Relaxed structures from a DFT study of interstitial N at the coincidence interface of Si-terminated CoSi2(111) with β-Si3N4(0001)

They can include metastable forms and reference structures, such as a clean host or a free molecule. Learned potentials proposed many of the starting structures, and made any amorphous part.

A periodic cell (Co20N33Si64), relaxed in r2SCAN with the first 26 atoms held:
117
Lattice="7.5171 0 0 -3.7586 6.51 0 3.7586 -2.17 27.2728" pbc="T T T"
Si 3.755 2.171 0.519
Si 0.167 2.176 0.615
Si -1.964 5.275 0.615
Si 1.785 5.571 0.615
Si 9.728 -1.459 23.218
Si 5.142 -1.187 23.218
Si 7.67 2.648 23.218
N -0.004 4.341 23.22
N 2.367 0.247 23.263
N 6.115 1.931 23.263
N 2.783 4.335 23.263
N 8.937 -1.884 24.659
N 5.17 -0.29 24.659
N 8.434 2.176 24.659
Si 2.268 1.125 24.775
Si 5.404 1.406 24.775
N 3.755 2.171 24.774
Si 3.593 3.982 24.775
Si 9.295 -1.256 26.278
Si 5.535 -0.913 26.278
Si 7.711 2.172 26.278
Si 3.755 2.171 26.638
Co 7.246 -2.151 27.038
Co 9.51 0.845 27.038
Co 5.784 1.308 27.038
Co -0.004 4.341 27.212
Si 3.761 -0.005 2.103
Si 5.709 3.186 2.1
Si 1.981 3.26 2.097
Si 7.59 -0.031 2.194
Co 0.117 2.15 2.85
Co 1.919 5.439 2.846
Co 3.832 2.142 2.861
Co -1.822 5.354 2.869
Si 1.973 1.036 3.641
Si 5.734 1.081 3.631
Si 0.085 4.311 3.617
Si 3.808 4.31 3.638
Si 0.139 2.118 5.141
Si 2.012 5.376 5.143
Si 3.889 2.117 5.158
Si -1.756 5.366 5.163
Co 1.996 1.039 5.93
Co 5.803 1.025 5.914
Co 0.155 4.272 5.905
Co 3.877 4.288 5.931
Si 3.897 -0.05 6.589
Si 5.779 3.2 6.627
Si 7.674 -0.07 6.729
Si 2.033 3.196 6.714
Si 2.054 1.038 8.206
Si 5.9 0.983 8.192
Si 0.245 4.239 8.183
Si 3.946 4.265 8.209
Co 4.004 -0.076 8.826
Co 5.877 3.145 8.893
Co 7.746 -0.113 9.132
Co 2.1 3.202 9.111
Si -1.583 5.33 9.478
Si 4.012 2.055 9.556
Si 0.173 2.094 9.793
Si 2.019 5.431 9.811
Si 3.702 0.039 11.118
Si 5.732 3.135 11.17
Si 1.872 3.443 11.325
Si 7.418 0.11 11.433
Co -1.925 5.408 11.632
Co 3.681 2.188 11.786
Co 5.505 -0.846 12.185
Co 0.164 2.214 12.151
Si -0.078 4.42 12.486
Si 2 1.005 12.824
Si 5.548 1.325 12.896
Si 3.301 4.123 13.092
N 4.836 4.721 13.257
Si 5.111 -1.124 14.439
Si 0.033 2.562 14.395
N -0.191 4.393 14.351
N 2.251 0.31 14.47
N 5.976 1.888 14.523
Si 5.729 5.133 14.582
N 2.56 4.195 14.662
N 5.053 -0.245 15.947
Si 2.264 1.197 15.933
N 0.85 2.172 15.908
Si 5.211 1.46 15.979
N 3.664 2.162 15.995
Si 3.462 3.843 16.045
N 5.002 4.611 16.034
Si 5.043 -1.152 17.419
N 2.274 0.244 17.401
N 6.058 1.929 17.417
Si 0.101 2.641 17.388
N -0.099 4.347 17.382
Si 5.856 5.047 17.449
N 2.667 4.348 17.482
N 0.925 2.161 18.845
N 5.082 -0.21 18.875
Si 2.323 1.158 18.866
Si 5.269 1.499 18.889
N 3.697 2.18 18.899
Si 3.49 3.878 18.915
N 5.058 4.587 18.901
Si 9.662 -1.481 20.332
Si 5.085 -1.139 20.332
N 2.322 0.228 20.331
N 6.105 1.94 20.338
Si 7.675 2.641 20.315
N -0.043 4.344 20.315
N 2.717 4.361 20.371
N 5.132 -0.219 21.788
Si 2.358 1.161 21.795
Si 5.303 1.488 21.806
N 0.958 2.154 21.77
N 3.737 2.174 21.816
Si 3.552 3.872 21.806
N 5.112 4.586 21.792

A periodic cell (Co20N33Si64), relaxed in r2SCAN with the first 26 atoms held:
117
Lattice="7.5171 0 0 -3.7586 6.51 0 3.7586 -2.17 27.2728" pbc="T T T"
Si 3.755 2.171 0.519
Si 0.167 2.176 0.615
Si -1.964 5.275 0.615
Si 1.785 5.571 0.615
Si 9.728 -1.459 23.218
Si 5.142 -1.187 23.218
Si 7.67 2.648 23.218
N -0.004 4.341 23.22
N 2.367 0.247 23.263
N 6.115 1.931 23.263
N 2.783 4.335 23.263
N 8.937 -1.884 24.659
N 5.17 -0.29 24.659
N 8.434 2.176 24.659
Si 2.268 1.125 24.775
Si 5.404 1.406 24.775
N 3.755 2.171 24.774
Si 3.593 3.982 24.775
Si 9.295 -1.256 26.278
Si 5.535 -0.913 26.278
Si 7.711 2.172 26.278
Si 3.755 2.171 26.638
Co 7.246 -2.151 27.038
Co 9.51 0.845 27.038
Co 5.784 1.308 27.038
Co -0.004 4.341 27.212
Si 3.692 0.018 2.103
Si 5.638 3.208 2.105
Si 1.907 3.296 2.107
Si 7.503 0.003 2.196
Co 0.034 2.186 2.865
Co 3.747 2.177 2.865
Co -1.912 5.382 2.873
Co 1.832 5.466 2.87
Si 1.881 1.071 3.644
Si 5.636 1.118 3.64
Si -0.015 4.346 3.655
Si 3.715 4.346 3.653
Si -0.021 2.185 5.168
Si 3.732 2.186 5.172
Si -1.899 5.432 5.178
Si 1.858 5.439 5.175
Co 1.852 1.111 5.931
Co 5.607 1.102 5.925
Co 3.737 4.35 5.947
Co -0.012 4.349 5.961
Si 3.723 0.016 6.687
Si 7.494 0.019 6.693
Si 1.86 3.28 6.739
Si 5.622 3.269 6.717
Si 1.825 1.135 8.203
Si 5.608 1.084 8.192
Si 3.771 4.379 8.222
Si -0.029 4.344 8.251
Co 3.666 0.003 8.992
Co 7.492 0.036 9.008
Co 5.644 3.214 9.052
Co 1.89 3.326 9.094
Si 3.765 2.171 9.566
Si 0.036 2.156 9.786
Si -1.973 5.404 9.787
Si 1.829 5.598 9.757
Si 3.497 0.01 11.261
Si 7.454 0.049 11.345
Si 5.765 3.197 11.275
Si 1.747 3.796 11.284
Co 2.941 2.128 11.633
Co 0.299 2.237 12.127
Co 5.421 5.243 12.134
Co 5.427 -0.673 12.173
N 4.555 2.515 12.485
Si -0.086 4.44 12.594
Si 3.644 4.092 12.87
Si 1.789 0.798 12.954
Si 5.812 1.335 13.003
Si 5.276 -1.112 14.39
Si 0.219 2.573 14.438
N 0.001 4.375 14.429
Si 5.846 5.117 14.427
N 2.839 4.263 14.457
N 2.309 0.299 14.552
N 6.197 1.871 14.609
N 5.195 -0.262 15.92
Si 3.594 3.842 15.945
N 5.138 4.584 15.927
Si 2.392 1.197 15.986
Si 5.346 1.445 15.999
N 1.03 2.228 15.951
N 3.799 2.151 15.954
Si 5.147 -1.167 17.388
N 2.361 0.229 17.417
N 6.17 1.919 17.436
Si 0.208 2.65 17.406
N -0.004 4.347 17.38
N 2.778 4.334 17.398
Si 5.945 5.03 17.393
N 5.166 -0.227 18.85
Si 2.393 1.145 18.883
Si 5.345 1.485 18.885
N 1.006 2.163 18.866
N 3.771 2.163 18.878
Si 3.561 3.865 18.869
N 5.126 4.577 18.853
Si 9.7 -1.493 20.315
Si 5.134 -1.15 20.312
N 2.364 0.218 20.339
N 6.152 1.932 20.343
Si 7.721 2.638 20.321
N -0.002 4.339 20.307
N 2.768 4.349 20.33
N 5.161 -0.23 21.774
Si 2.379 1.157 21.8
Si 5.325 1.48 21.8
N 0.982 2.155 21.781
N 3.758 2.169 21.807
Si 3.568 3.87 21.797
N 5.13 4.584 21.776

A periodic cell (Co20N33Si64), relaxed in r2SCAN with the first 26 atoms held:
117
Lattice="7.5171 0 0 -3.7586 6.51 0 3.7586 -2.17 27.2728" pbc="T T T"
Si 3.755 2.171 0.519
Si 0.167 2.176 0.615
Si -1.964 5.275 0.615
Si 1.785 5.571 0.615
Si 9.728 -1.459 23.218
Si 5.142 -1.187 23.218
Si 7.67 2.648 23.218
N -0.004 4.341 23.22
N 2.367 0.247 23.263
N 6.115 1.931 23.263
N 2.783 4.335 23.263
N 8.937 -1.884 24.659
N 5.17 -0.29 24.659
N 8.434 2.176 24.659
Si 2.268 1.125 24.775
Si 5.404 1.406 24.775
N 3.755 2.171 24.774
Si 3.593 3.982 24.775
Si 9.295 -1.256 26.278
Si 5.535 -0.913 26.278
Si 7.711 2.172 26.278
Si 3.755 2.171 26.638
Co 7.246 -2.151 27.038
Co 9.51 0.845 27.038
Co 5.784 1.308 27.038
Co -0.004 4.341 27.212
Si 3.702 0.005 2.097
Si 5.644 3.192 2.097
Si 1.917 3.277 2.1
Si 7.515 -0.011 2.192
Co 0.045 2.167 2.862
Co 3.758 2.155 2.859
Co -1.899 5.369 2.861
Co 1.847 5.452 2.858
Si 1.895 1.05 3.64
Si 5.649 1.097 3.64
Si -0.001 4.33 3.623
Si 3.732 4.324 3.629
Si -0.003 2.143 5.164
Si 3.751 2.138 5.16
Si -1.887 5.4 5.159
Si 1.874 5.401 5.155
Co 5.626 1.044 5.927
Co 1.871 1.059 5.926
Co -0.001 4.322 5.907
Co 3.751 4.31 5.906
Si 5.637 3.223 6.638
Si 3.74 -0.029 6.703
Si 7.51 -0.034 6.693
Si 1.875 3.236 6.678
Si 5.594 0.988 8.21
Si 1.856 1.094 8.202
Si 0.002 4.329 8.196
Si 3.8 4.294 8.182
Co 5.705 3.14 8.911
Co 7.517 -0.054 9.006
Co 3.651 -0.035 9.037
Co 1.897 3.29 8.977
Si 0.071 2.113 9.687
Si 3.78 2.189 9.708
Si -1.934 5.253 9.718
Si 1.823 5.465 9.766
Si 3.407 0.227 11.241
Si 5.866 3.04 11.157
Si 1.991 3.454 11.226
Si 7.497 -0.068 11.271
N 1.662 0.419 11.952
Co 3.931 2.411 12.012
Co 5.452 -0.785 12.145
Co 0.343 2.134 12.059
Co 5.335 4.953 12.152
Si -0.028 4.35 12.497
Si 5.77 1.313 12.912
Si 3.418 4.372 13.002
Si 2.317 1.448 13.225
Si 5.178 -1.074 14.427
N -0.014 4.327 14.375
Si 5.836 5.111 14.391
N 6.183 1.856 14.548
Si 0.233 2.535 14.452
N 2.395 0.303 14.559
N 2.764 4.393 14.606
N 5.099 -0.213 15.947
N 5.147 4.613 15.93
Si 2.406 1.179 16.024
Si 5.326 1.485 15.972
N 1.009 2.178 15.98
N 3.776 2.2 15.961
Si 3.59 3.894 15.998
Si 5.127 -1.137 17.403
N 6.15 1.937 17.425
Si 0.198 2.646 17.419
N 0 4.344 17.382
N 2.773 4.381 17.437
Si 5.95 5.031 17.4
N 2.374 0.227 17.452
N 5.148 -0.206 18.866
Si 2.388 1.154 18.902
Si 5.331 1.503 18.883
N 0.994 2.16 18.878
N 3.757 2.183 18.886
Si 3.556 3.886 18.89
N 5.13 4.579 18.862
Si 9.701 -1.488 20.321
Si 5.13 -1.138 20.321
N 6.143 1.944 20.344
Si 7.714 2.644 20.328
N -0.001 4.345 20.313
N 2.765 4.365 20.346
N 2.363 0.222 20.351
N 5.157 -0.222 21.782
Si 2.377 1.161 21.806
Si 5.321 1.486 21.801
N 0.98 2.157 21.783
N 3.755 2.174 21.811
Si 3.569 3.874 21.802
N 5.131 4.584 21.779

A periodic cell (Co20N33Si64), relaxed in r2SCAN with the first 26 atoms held:
117
Lattice="7.5171 0 0 -3.7586 6.51 0 3.7586 -2.17 27.2728" pbc="T T T"
Si 3.755 2.171 0.519
Si 0.167 2.176 0.615
Si -1.964 5.275 0.615
Si 1.785 5.571 0.615
Si 9.728 -1.459 23.218
Si 5.142 -1.187 23.218
Si 7.67 2.648 23.218
N -0.004 4.341 23.22
N 2.367 0.247 23.263
N 6.115 1.931 23.263
N 2.783 4.335 23.263
N 8.937 -1.884 24.659
N 5.17 -0.29 24.659
N 8.434 2.176 24.659
Si 2.268 1.125 24.775
Si 5.404 1.406 24.775
N 3.755 2.171 24.774
Si 3.593 3.982 24.775
Si 9.295 -1.256 26.278
Si 5.535 -0.913 26.278
Si 7.711 2.172 26.278
Si 3.755 2.171 26.638
Co 7.246 -2.151 27.038
Co 9.51 0.845 27.038
Co 5.784 1.308 27.038
Co -0.004 4.341 27.212
Si 3.696 -0.003 2.102
Si 5.642 3.186 2.102
Si 1.914 3.275 2.103
Si 7.506 -0.021 2.194
Co 0.043 2.159 2.864
Co 3.753 2.15 2.864
Co -1.906 5.36 2.867
Co 1.837 5.444 2.869
Si 1.889 1.041 3.642
Si 5.644 1.091 3.645
Si -0.009 4.318 3.64
Si 3.723 4.319 3.642
Si -0.011 2.129 5.171
Si 3.746 2.13 5.171
Si -1.894 5.382 5.17
Si 1.864 5.387 5.173
Co 1.866 1.049 5.925
Co 5.622 1.046 5.933
Co -0.019 4.294 5.932
Co 3.75 4.296 5.926
Si 3.739 -0.044 6.684
Si 7.502 -0.041 6.695
Si 1.866 3.221 6.699
Si 5.624 3.205 6.718
Si 5.596 0.999 8.217
Si 1.852 1.067 8.206
Si -0.027 4.267 8.223
Si 3.774 4.297 8.21
Co 3.678 -0.088 8.985
Co 7.506 -0.042 8.999
Co 1.895 3.271 9.009
Co 5.636 3.146 9.05
Si 0.074 2.101 9.746
Si 3.719 2.082 9.691
Si -1.947 5.321 9.762
Si 1.847 5.449 9.773
Si 3.535 -0.086 11.229
Si 5.797 3.07 11.243
Si 1.908 3.337 11.242
Si 7.513 0.008 11.295
Co 3.644 1.991 11.961
Co 5.508 -0.833 12.149
Co 0.215 2.157 12.147
Co 5.472 5.192 12.178
N 4.607 3.436 12.497
Si 0.02 4.342 12.561
Si 1.925 0.841 12.857
Si 5.866 1.196 12.944
Si 3.429 4.584 12.986
Si 5.198 -1.108 14.45
Si 0.148 2.533 14.419
N -0.014 4.347 14.434
Si -1.625 5.174 14.434
N 2.382 0.351 14.518
N 6.107 1.838 14.561
N 2.811 4.369 14.576
N 0.973 2.197 15.928
N 5.156 4.624 15.923
N 5.105 -0.23 15.951
Si 2.381 1.227 15.971
Si 5.295 1.468 15.996
N 3.768 2.208 15.986
Si 3.609 3.895 15.994
Si 5.127 -1.145 17.412
N 2.361 0.253 17.409
N 6.144 1.933 17.425
Si 0.186 2.65 17.399
N -0.007 4.35 17.39
N 2.776 4.382 17.427
Si 5.951 5.054 17.398
N 5.146 -0.206 18.867
Si 2.386 1.161 18.88
Si 5.331 1.504 18.888
N 0.992 2.167 18.857
N 3.759 2.187 18.887
Si 3.558 3.889 18.886
N 5.127 4.593 18.853
Si 9.701 -1.482 20.317
Si 5.128 -1.138 20.323
N 2.362 0.229 20.335
N 6.146 1.944 20.343
Si 7.716 2.646 20.319
N -0.003 4.347 20.31
N 2.764 4.366 20.341
N 5.156 -0.221 21.781
Si 2.378 1.161 21.801
Si 5.322 1.487 21.802
N 0.98 2.158 21.777
N 3.756 2.175 21.808
Si 3.568 3.876 21.801
N 5.13 4.589 21.775

A periodic cell (Co20N33Si64), relaxed in r2SCAN with the first 26 atoms held:
117
Lattice="7.5171 0 0 -3.7586 6.51 0 3.7586 -2.17 27.2728" pbc="T T T"
Si 3.755 2.171 0.519
Si 0.167 2.176 0.615
Si -1.964 5.275 0.615
Si 1.785 5.571 0.615
Si 9.728 -1.459 23.218
Si 5.142 -1.187 23.218
Si 7.67 2.648 23.218
N -0.004 4.341 23.22
N 2.367 0.247 23.263
N 6.115 1.931 23.263
N 2.783 4.335 23.263
N 8.937 -1.884 24.659
N 5.17 -0.29 24.659
N 8.434 2.176 24.659
Si 2.268 1.125 24.775
Si 5.404 1.406 24.775
N 3.755 2.171 24.774
Si 3.593 3.982 24.775
Si 9.295 -1.256 26.278
Si 5.535 -0.913 26.278
Si 7.711 2.172 26.278
Si 3.755 2.171 26.638
Co 7.246 -2.151 27.038
Co 9.51 0.845 27.038
Co 5.784 1.308 27.038
Co -0.004 4.341 27.212
Si 3.661 0.019 2.103
Si 5.605 3.204 2.104
Si 1.88 3.295 2.11
Si 7.47 0.006 2.199
Co 0.002 2.186 2.871
Co 3.714 2.176 2.874
Co -1.954 5.379 2.879
Co 1.8 5.467 2.874
Si -0.056 4.348 3.646
Si 1.845 1.067 3.661
Si 5.6 1.116 3.654
Si 3.671 4.343 3.675
Si -0.073 2.177 5.178
Si 3.67 2.177 5.178
Si -1.984 5.427 5.19
Si 1.785 5.442 5.176
Co 5.558 1.091 5.946
Co -0.087 4.351 5.943
Co 1.795 1.095 5.953
Co 3.633 4.345 5.983
Si 3.665 0.01 6.707
Si 5.545 3.265 6.671
Si 7.429 0.014 6.754
Si 1.756 3.258 6.76
Si 1.741 1.115 8.236
Si 5.526 1.102 8.23
Si -0.166 4.365 8.24
Si 3.576 4.376 8.263
Co 5.465 3.288 8.945
Co 3.621 0.019 9.02
Co 7.426 0.02 9.094
Co 1.648 3.27 9.126
Si 3.603 2.174 9.675
Si -1.982 5.418 9.808
Si 1.76 5.545 9.784
Si -0.292 2.103 9.868
Si 5.205 3.303 11.185
Si 3.635 0.019 11.293
Si 1.992 3.684 11.276
Si 7.617 -0.056 11.451
N 6.469 2.169 11.604
Co 3.419 2.199 11.971
Co 5.595 -0.785 12.164
Co 0.738 2.185 12.185
Co 5.6 5.189 12.185
Si 0.089 4.378 12.567
Si 5.446 1.311 12.813
Si 3.633 4.37 12.928
Si 2.083 0.742 13.04
Si 5.331 -1.139 14.401
N 6.122 1.901 14.393
Si 0.248 2.475 14.381
N 0.11 4.278 14.436
N 2.941 4.353 14.542
Si -1.546 5.004 14.454
N 2.448 0.18 14.63
N 5.231 -0.244 15.9
Si 5.374 1.466 15.896
N 1.011 2.108 15.916
N 3.81 2.144 15.948
Si 2.434 1.149 16.01
Si 3.665 3.837 15.98
N 5.235 4.508 15.953
Si 5.197 -1.157 17.372
N 2.405 0.2 17.447
N 6.183 1.924 17.374
Si 0.235 2.622 17.377
N 0.066 4.328 17.368
N 2.827 4.342 17.405
Si 6.008 4.998 17.412
N 5.2 -0.223 18.836
Si 5.368 1.489 18.845
Si 2.415 1.134 18.892
N 1.019 2.142 18.852
N 3.789 2.16 18.872
Si 3.592 3.862 18.877
N 5.168 4.554 18.862
Si 9.723 -1.499 20.324
Si 5.157 -1.146 20.303
N 2.381 0.213 20.349
N 6.164 1.933 20.321
Si 7.735 2.635 20.308
N 0.024 4.339 20.302
N 2.789 4.35 20.328
N 5.174 -0.229 21.769
Si 2.386 1.159 21.803
Si 5.335 1.481 21.786
N 0.986 2.154 21.778
N 3.767 2.169 21.805
Si 3.576 3.87 21.799
N 5.141 4.579 21.777

A periodic cell (Co20N33Si64), relaxed in r2SCAN with the first 26 atoms held:
117
Lattice="7.5171 0 0 -3.7586 6.51 0 3.7586 -2.17 27.2728" pbc="T T T"
Si 3.755 2.171 0.519
Si 0.167 2.176 0.615
Si -1.964 5.275 0.615
Si 1.785 5.571 0.615
Si 9.728 -1.459 23.218
Si 5.142 -1.187 23.218
Si 7.67 2.648 23.218
N -0.004 4.341 23.22
N 2.367 0.247 23.263
N 6.115 1.931 23.263
N 2.783 4.335 23.263
N 8.937 -1.884 24.659
N 5.17 -0.29 24.659
N 8.434 2.176 24.659
Si 2.268 1.125 24.775
Si 5.404 1.406 24.775
N 3.755 2.171 24.774
Si 3.593 3.982 24.775
Si 9.295 -1.256 26.278
Si 5.535 -0.913 26.278
Si 7.711 2.172 26.278
Si 3.755 2.171 26.638
Co 7.246 -2.151 27.038
Co 9.51 0.845 27.038
Co 5.784 1.308 27.038
Co -0.004 4.341 27.212
Si 3.657 -0.032 2.099
Si 1.871 3.247 2.103
Si 5.588 3.161 2.099
Si 7.451 -0.051 2.192
Co -0.011 2.128 2.848
Co 3.696 2.117 2.862
Co -1.959 5.333 2.853
Co 1.786 5.407 2.869
Si 1.826 1.005 3.631
Si 5.586 1.057 3.638
Si -0.072 4.282 3.618
Si 3.668 4.285 3.641
Si -0.11 2.07 5.143
Si -1.995 5.32 5.141
Si 3.648 2.071 5.158
Si 1.766 5.337 5.162
Co 1.74 0.963 5.917
Co 5.532 0.996 5.931
Co -0.14 4.229 5.908
Co 3.658 4.25 5.931
Si 3.636 -0.105 6.626
Si 1.76 3.151 6.588
Si 7.371 -0.115 6.734
Si 5.503 3.137 6.719
Si 1.654 0.886 8.196
Si 5.476 0.942 8.21
Si -0.215 4.155 8.188
Si 3.627 4.194 8.208
Co 1.688 3.063 8.823
Co 3.539 -0.173 8.888
Co 7.3 -0.159 9.14
Co 5.474 3.072 9.122
Si 1.643 5.199 9.475
Si 3.526 1.989 9.55
Si -0.064 2.034 9.817
Si -2.032 5.302 9.797
Si 1.947 3.27 11.119
Si 3.616 -0.032 11.167
Si 5.811 3.164 11.334
Si 7.666 0.024 11.44
Co 1.897 5.462 11.624
Co 3.824 2.217 11.774
Co 0.279 2.159 12.187
Co -1.914 5.258 12.151
Si 0.118 4.361 12.486
Si 3.639 4.264 12.82
Si 2.141 1.038 12.893
Si 5.689 1.578 13.09
N 5.435 -0.049 13.253
Si 0.232 2.639 14.439
N 0.146 4.473 14.351
Si -1.55 5.197 14.394
N 2.412 0.388 14.523
N 2.907 4.396 14.466
Si 5.346 -1.027 14.579
N 6.113 2.188 14.66
N 1.021 2.251 15.948
Si 3.667 3.946 15.932
N 5.218 4.684 15.906
N 5.255 -0.135 16.031
Si 2.419 1.263 15.98
Si 5.358 1.583 16.044
N 3.801 2.251 15.997
Si 5.203 -1.09 17.447
N 2.401 0.295 17.418
Si 0.24 2.714 17.419
N 0.056 4.417 17.381
N 2.834 4.414 17.398
Si 5.996 5.098 17.388
N 6.19 2.021 17.482
N 5.166 4.625 18.844
N 5.201 -0.167 18.899
Si 2.421 1.194 18.889
Si 5.371 1.545 18.914
N 1.034 2.21 18.875
N 3.797 2.214 18.9
Si 3.599 3.915 18.866
Si 9.723 -1.461 20.315
Si 5.159 -1.12 20.331
N 2.383 0.25 20.339
Si 7.744 2.672 20.332
N 0.022 4.372 20.315
N 2.793 4.382 20.329
N 6.174 1.973 20.371
N 5.17 -0.213 21.791
Si 2.39 1.171 21.807
Si 5.331 1.495 21.805
N 0.998 2.172 21.789
N 3.767 2.184 21.816
Si 3.58 3.885 21.795
N 5.14 4.601 21.769

A slab (Co20N33Si64), relaxed in r2SCAN with the first 26 atoms held:
117
Lattice="7.5171 0 0 -3.7586 6.51 0 0 0 38.84" pbc="T T F"
Si 0.153 2.648 15.513
N -0.004 4.341 15.516
Si -1.548 5.051 15.513
Si 1.383 5.323 15.513
N 2.367 0.247 15.559
N 6.115 1.93 15.559
N 2.783 4.335 15.559
N 0.917 2.176 16.954
N -2.339 4.626 16.954
N 1.41 6.22 16.954
Si 2.268 1.125 17.071
Si 5.404 1.406 17.071
N 3.755 2.171 17.07
Si 3.593 3.981 17.071
Si 0.194 2.171 18.574
Si -1.982 5.254 18.574
Si 1.775 5.597 18.574
Si 3.755 2.171 18.934
Co 1.993 0.845 19.334
Co 5.784 1.308 19.334
Co 3.487 4.359 19.334
Co -0.004 4.341 19.508
Si 7.513 0.001 20.088
Si 3.926 0.006 20.184
Si 1.795 3.105 20.184
Si 5.544 3.401 20.184
N -0.004 4.341 6.498
N 2.316 0.265 6.726
N 6.125 1.878 6.726
N 2.824 4.37 6.726
Si -0.029 2.67 6.98
Si -1.438 5.198 6.98
Si 1.456 5.154 6.98
Si 2.369 1.163 8.146
Si 5.32 1.474 8.146
Si 3.575 3.875 8.146
N 3.755 2.171 8.189
N 1.012 2.252 8.246
N -2.32 4.505 8.246
N 1.297 6.265 8.246
N 2.315 0.241 9.674
N 6.146 1.888 9.674
Si 0.178 2.627 9.725
N -0.004 4.341 9.68
N 2.804 4.383 9.674
Si -1.579 5.04 9.725
Si 1.389 5.355 9.725
Si 2.382 1.146 11.145
Si 5.329 1.494 11.145
N 3.755 2.171 11.15
Si 3.554 3.872 11.145
N 0.992 2.162 11.166
N -2.388 4.568 11.166
N 1.386 6.292 11.166
N 2.36 0.224 12.62
N 6.138 1.936 12.62
Si 0.192 2.638 12.619
N -0.004 4.341 12.61
N 2.766 4.352 12.62
Si -1.576 5.023 12.619
Si 1.374 5.361 12.619
Si 2.377 1.156 14.087
Si 5.322 1.484 14.087
N 0.976 2.151 14.075
N 3.755 2.171 14.099
Si 3.566 3.872 14.087
N -2.39 4.587 14.075
N 1.402 6.284 14.075
Si 1.885 1.034 21.672
Si 5.675 1.133 21.671
Si 3.699 4.364 21.673
Si -0.005 4.349 21.767
Co 3.806 0.015 22.444
Co 7.51 0.007 22.444
Co 1.852 3.208 22.444
Co 5.601 3.304 22.447
Si -0.038 2.171 23.236
Si 3.753 2.175 23.218
Si 1.891 5.403 23.224
Si -1.871 5.461 23.226
Si -0.008 0.016 24.752
Si 3.76 0.015 24.755
Si -1.89 3.274 24.759
Si 1.864 3.256 24.757
Co -0.016 2.178 25.534
Co 3.75 2.185 25.515
Co -1.885 5.449 25.511
Co 1.878 5.432 25.508
Si 1.872 1.101 26.302
Si 5.625 1.092 26.301
Si -0.008 4.358 26.283
Si 3.755 4.36 26.275
Si -0.011 2.175 27.841
Si 3.748 2.203 27.815
Si -1.88 5.456 27.813
Si 1.864 5.452 27.811
Co 1.906 1.099 28.615
Co 5.59 1.095 28.612
Co -0.009 4.365 28.572
Co 3.752 4.369 28.569
Si -0.009 0.044 29.357
Si -1.884 3.266 29.37
Si 1.867 3.269 29.37
Si -0.011 6.504 29.461
Si -0.009 4.361 30.829
Si 3.75 4.374 30.821
Si 1.915 1.082 30.93
Si 5.584 1.082 30.927
Co -0.01 0.135 31.63
Co 1.894 3.306 31.669
Co 5.605 3.305 31.667
Co -0.01 6.45 31.853
Si -0.01 2.294 32.204
Si 3.75 2.205 32.355
Si -2.162 5.331 32.689
Si 2.153 5.328 32.697
N 3.756 5.73 33.319

A slab (Co20N33Si64), relaxed in r2SCAN with the first 26 atoms held:
117
Lattice="7.5171 0 0 -3.7586 6.51 0 0 0 38.84" pbc="T T F"
Si 0.153 2.648 15.513
N -0.004 4.341 15.516
Si -1.548 5.051 15.513
Si 1.383 5.323 15.513
N 2.367 0.247 15.559
N 6.115 1.93 15.559
N 2.783 4.335 15.559
N 0.917 2.176 16.954
N -2.339 4.626 16.954
N 1.41 6.22 16.954
Si 2.268 1.125 17.071
Si 5.404 1.406 17.071
N 3.755 2.171 17.07
Si 3.593 3.981 17.071
Si 0.194 2.171 18.574
Si -1.982 5.254 18.574
Si 1.775 5.597 18.574
Si 3.755 2.171 18.934
Co 1.993 0.845 19.334
Co 5.784 1.308 19.334
Co 3.487 4.359 19.334
Co -0.004 4.341 19.508
Si 7.513 0.001 20.088
Si 3.926 0.006 20.184
Si 1.795 3.105 20.184
Si 5.544 3.401 20.184
N -0.004 4.341 6.495
N 2.316 0.265 6.723
N 6.125 1.878 6.723
N 2.824 4.37 6.723
Si -0.029 2.67 6.977
Si -1.438 5.198 6.977
Si 1.456 5.154 6.977
Si 2.369 1.163 8.143
Si 5.32 1.474 8.143
Si 3.575 3.875 8.143
N 3.755 2.171 8.185
N 1.012 2.252 8.243
N -2.32 4.505 8.243
N 1.297 6.265 8.243
N 2.315 0.241 9.671
N 6.146 1.888 9.671
Si 0.178 2.627 9.723
N -0.004 4.341 9.677
N 2.804 4.382 9.671
Si -1.579 5.04 9.723
Si 1.389 5.355 9.723
Si 2.382 1.146 11.143
Si 5.329 1.494 11.143
N 3.755 2.171 11.147
Si 3.554 3.872 11.143
N 0.991 2.162 11.164
N -2.388 4.569 11.164
N 1.386 6.292 11.164
N 2.36 0.224 12.618
N 6.138 1.936 12.618
Si 0.192 2.637 12.617
N -0.004 4.341 12.608
N 2.766 4.352 12.618
Si -1.577 5.023 12.617
Si 1.374 5.362 12.617
Si 2.376 1.156 14.086
Si 5.322 1.484 14.086
N 0.975 2.151 14.074
N 3.755 2.171 14.098
Si 3.565 3.872 14.086
N -2.389 4.587 14.074
N 1.403 6.284 14.074
Si 1.882 1.031 21.674
Si 5.673 1.133 21.673
Si 3.695 4.362 21.674
Si -0.011 4.345 21.768
Co 3.802 0.013 22.441
Co 7.508 0.006 22.446
Co 1.848 3.205 22.44
Co 5.595 3.304 22.45
Si -0.042 2.172 23.233
Si 3.749 2.173 23.214
Si 1.887 5.4 23.219
Si -1.874 5.458 23.233
Si 3.754 0.007 24.753
Si 7.506 0.012 24.76
Si 1.859 3.254 24.753
Si 5.619 3.274 24.763
Co -0.02 2.182 25.529
Co 3.742 2.176 25.508
Co -1.886 5.445 25.528
Co 1.869 5.425 25.499
Si 1.865 1.098 26.31
Si 5.625 1.084 26.282
Si -0.009 4.353 26.316
Si 3.747 4.351 26.284
Si -0.009 2.189 27.828
Si 3.743 2.176 27.805
Si -1.887 5.45 27.825
Si 1.868 5.434 27.793
Co 1.874 1.114 28.633
Co 5.617 1.083 28.58
Co 3.739 4.34 28.578
Co -0.005 4.368 28.639
Si 5.61 3.239 29.338
Si 3.742 0.027 29.383
Si 7.507 0.009 29.355
Si 1.861 3.273 29.387
Si 3.791 4.344 30.82
Si 1.922 1.144 30.927
Si 5.671 1.099 30.854
Si -0.085 4.294 30.872
Co 0.051 0.043 31.652
Co 3.765 0.025 31.714
Co 5.627 3.25 31.667
Co 1.856 3.316 31.76
N 0.923 4.999 32.185
Si -0.039 2.154 32.274
Si 3.729 2.203 32.275
Si -1.936 5.396 32.265
Si 2.497 5.28 32.738
